Relaxed structures: P-3m1 CaZn2P2(10-11) on R-3m KHoS2(10-11)

2 cells of CaZn2P2(10-11) on 2 of KHoS2(10-11), with [2-1-1-3] along [01-1-1]; the film is strained by −0.1% and −3.4% in the plane and +1.1% along its normal. The learned potential PET-MAD placed the film on the substrate, for up to three pairs of terminations. DFT then relaxed up to 6 Å on each side of the interface, with the rest of the substrate held and the rest of the film rigid, and the same atoms of each slab alone.

The interface (16 Ca, 12 Ho, 12 K, 32 P, 24 S and 32 Zn atoms), relaxed in r2SCAN+rVV10:
128
Lattice="-1.9998 7.3631 0 -7.9991 0 0 0 0 60.48" pbc="T T F"
K -6.024 4.327 7.749
S -4.03 6.447 8.635
S -7.968 6.513 8.587
Ho -8.014 0.431 9.669
Ho -3.986 0.502 9.714
S -6.018 2.298 10.392
S -1.981 2.238 10.453
K -8.039 4.574 11.152
K -3.959 4.557 11.174
S -6.01 6.883 12.166
S -1.989 6.884 12.156
Ho -1.996 1.238 12.996
Ho -6.001 1.256 12.989
S -7.999 2.875 13.922
S -4 2.875 13.922
K -5.999 5.191 14.724
K -2 5.191 14.724
S -5.999 0.143 15.525
S -2 0.143 15.525
Ho -7.999 1.781 16.434
Ho -4 1.781 16.434
S -5.999 3.418 17.343
S -2 3.418 17.343
K -7.999 5.734 18.145
K -4 5.734 18.145
S -7.999 0.686 18.946
S -4 0.686 18.946
Ho -5.999 2.324 19.855
Ho -2 2.324 19.855
S -7.999 3.962 20.764
S -4 3.962 20.764
K -5.999 6.277 21.565
K -2 6.277 21.565
S -5.999 1.229 22.367
S -2 1.229 22.367
Ho -7.997 2.859 23.298
Ho -4.003 2.879 23.262
S -6.009 4.522 24.194
S -1.994 4.505 24.175
K -8.078 6.857 24.997
K -3.926 6.852 24.989
S -3.996 1.835 25.75
S -8.01 1.791 25.857
Ho -6.018 3.457 26.679
Ho -1.988 3.5 26.681
S -8.001 5.035 27.503
S -4.003 5.019 27.48
K -5.978 7.195 27.821
Zn -8.008 1.472 29.816
P -6.02 2.687 29.942
P -2.005 2.674 29.943
Ca -8.021 4.737 30.225
Ca -3.999 4.752 30.189
Zn -4.017 1.598 30.264
P -2.013 6.713 30.661
P -6.014 6.711 30.812
Zn -6.061 0.344 31.529
Zn -1.966 0.348 31.525
Zn -6.026 3.073 32.457
Zn -1.997 3.065 32.46
P -8.013 4.167 33.228
P -4.011 4.154 33.214
Ca -2.016 6.2 33.548
Ca -6.011 6.2 33.588
P -6.023 0.936 33.806
P -2.008 0.933 33.807
Zn -8.016 2.042 34.499
Zn -4.015 2.042 34.488
Zn -8.014 4.549 35.673
Zn -4.014 4.549 35.673
P -6.014 5.666 36.403
P -2.014 5.666 36.403
Ca -6.014 0.346 36.645
Ca -2.014 0.346 36.645
P -8.014 2.389 36.888
P -4.014 2.389 36.888
Zn -6.014 3.505 37.618
Zn -2.014 3.505 37.618
Zn -6.014 6.072 38.797
Zn -2.014 6.072 38.797
P -8.014 7.189 39.526
P -4.014 7.189 39.526
Ca -8.014 1.869 39.769
Ca -4.014 1.869 39.769
P -6.014 3.912 40.011
P -2.014 3.912 40.011
Zn -8.014 5.028 40.741
Zn -4.014 5.028 40.741
Zn -6.014 0.232 41.92
Zn -2.014 0.232 41.92
P -8.014 1.349 42.65
P -4.014 1.349 42.65
Ca -6.014 3.392 42.892
Ca -2.014 3.392 42.892
P -8.013 5.434 43.135
P -4.014 5.434 43.135
Zn -6.014 6.551 43.864
Zn -2.014 6.551 43.864
Zn -8.014 1.755 45.043
Zn -4.014 1.755 45.043
P -6.014 2.872 45.773
P -2.014 2.872 45.773
Ca -8.014 4.915 46.015
Ca -4.014 4.915 46.015
P -6.014 6.957 46.258
P -2.014 6.957 46.258
Zn -6.014 0.711 46.988
Zn -2.014 0.711 46.988
Zn -6.014 3.277 48.167
Zn -2.014 3.277 48.167
P -8.012 4.396 48.851
P -4.012 4.396 48.851
Ca -6.012 6.437 49.124
Ca -2.013 6.437 49.124
P -6.013 1.12 49.383
P -2.013 1.12 49.383
Zn -8.015 2.254 50.115
Zn -4.015 2.254 50.115
Zn -8.012 4.884 51.189
Zn -4.012 4.884 51.189
P -6.01 5.941 52.038
P -2.011 5.941 52.038
Ca -6.011 0.57 52.244
Ca -2.011 0.57 52.244
P -8.013 2.595 52.546
P -4.014 2.595 52.546
Zn -6.013 3.752 52.742
Zn -2.014 3.752 52.742

The strained slab of P-3m1 CaZn2P2(10-11) alone (16 Ca, 32 P and 32 Zn atoms), relaxed in r2SCAN+rVV10:
80
Lattice="-1.9998 7.3631 0 -7.9991 0 0 0 0 35.84" pbc="T T F"
Zn -8.017 1.529 6.518
Zn -4.017 1.529 6.518
P -6.016 2.695 6.689
P -2.017 2.695 6.689
Ca -8.017 4.695 7.004
Ca -4.017 4.695 7.003
P -6.019 6.698 7.194
P -2.019 6.698 7.194
Zn -6.018 0.381 8.044
Zn -2.018 0.38 8.044
Zn -6.015 3.036 9.117
Zn -2.016 3.036 9.117
P -8.014 4.156 9.863
P -4.015 4.156 9.863
Ca -6.017 6.199 10.124
Ca -2.017 6.199 10.124
P -6.018 0.89 10.381
P -2.019 0.89 10.381
Zn -8.018 2.001 11.089
Zn -4.019 2.001 11.089
Zn -8.015 4.545 12.263
Zn -4.016 4.545 12.263
P -6.015 5.663 12.992
P -2.016 5.663 12.992
Ca -6.015 0.342 13.235
Ca -2.016 0.342 13.235
P -8.015 2.385 13.478
P -4.015 2.385 13.478
Zn -6.015 3.501 14.207
Zn -2.016 3.501 14.207
Zn -6.015 6.068 15.386
Zn -2.016 6.068 15.386
P -8.015 7.185 16.116
P -4.015 7.185 16.116
Ca -8.015 1.865 16.358
Ca -4.015 1.865 16.358
P -6.015 3.908 16.601
P -2.016 3.908 16.601
Zn -8.015 5.024 17.33
Zn -4.016 5.024 17.33
Zn -6.015 0.228 18.509
Zn -2.016 0.228 18.509
P -8.015 1.345 19.239
P -4.015 1.345 19.239
Ca -6.015 3.388 19.482
Ca -2.016 3.388 19.482
P -8.015 5.431 19.724
P -4.015 5.431 19.724
Zn -6.015 6.547 20.454
Zn -2.016 6.547 20.454
Zn -8.015 1.751 21.633
Zn -4.016 1.751 21.633
P -6.015 2.868 22.363
P -2.016 2.868 22.363
Ca -8.015 4.911 22.605
Ca -4.015 4.911 22.605
P -6.015 6.954 22.848
P -2.016 6.954 22.848
Zn -6.015 0.707 23.577
Zn -2.016 0.707 23.577
Zn -6.015 3.274 24.756
Zn -2.016 3.274 24.756
P -8.013 4.392 25.44
P -4.013 4.392 25.44
Ca -6.014 6.433 25.713
Ca -2.014 6.433 25.713
P -6.014 1.117 25.972
P -2.015 1.117 25.972
Zn -8.016 2.251 26.705
Zn -4.017 2.251 26.705
Zn -8.013 4.88 27.779
Zn -4.014 4.88 27.779
P -6.011 5.937 28.628
P -2.012 5.937 28.628
Ca -6.012 0.567 28.833
Ca -2.012 0.567 28.833
P -8.014 2.591 29.135
P -4.015 2.591 29.135
Zn -6.015 3.749 29.331
Zn -2.015 3.749 29.331
